Relaxed crystal structures

CaMg9Al3 (C2/m), relaxed in r2SCAN:
{"group": "C2/m", "cell": {"a": 5.661, "b": 14.211, "c": 7.642, "beta": 111.43}, "sites": [["Ca", "2a", 0, 0, 0], ["Mg", "2c", 0, 0, 0.5], ["Mg", "8j", 0.1028, 0.3913, 0.2124], ["Mg", "8j", 0.175, 0.1779, 0.3483], ["Al", "2d", 0, 0.5, 0.5], ["Al", "4e", 0.25, 0.25, 0]]}

MgAl3 (I4/mmm), relaxed in PBEsol:
{"group": "I4/mmm", "cell": {"a": 4.105, "c": 8.299}, "sites": [["Mg", "2a", 0, 0, 0], ["Al", "2b", 0, 0, 0.5], ["Al", "4d", 0, 0.5, 0.25]]}

MgAl (I41/amd), relaxed in r2SCAN:
{"group": "I4_1/amd", "origin": 1, "cell": {"a": 4.234, "c": 8.435}, "sites": [["Mg", "4a", 0, 0, 0], ["Al", "4b", 0, 0, 0.5]]}

Mg16ZnAl12 (I-43m), no spin, relaxed in r2SCAN:
{"group": "I-43m", "cell": {"a": 10.426}, "sites": [["Mg", "8c", 0.1653, 0.1653, 0.1653], ["Mg", "24g", 0.143, 0.143, 0.4563], ["Zn", "2a", 0, 0, 0], ["Al", "24g", 0.0912, 0.0912, 0.7236]]}

Mg3Al (I4/mmm), no spin, relaxed in r2SCAN:
{"group": "I4/mmm", "cell": {"a": 4.354, "c": 8.682}, "sites": [["Al", "2a", 0, 0, 0], ["Mg", "2b", 0, 0, 0.5], ["Mg", "4d", 0, 0.5, 0.25]]}
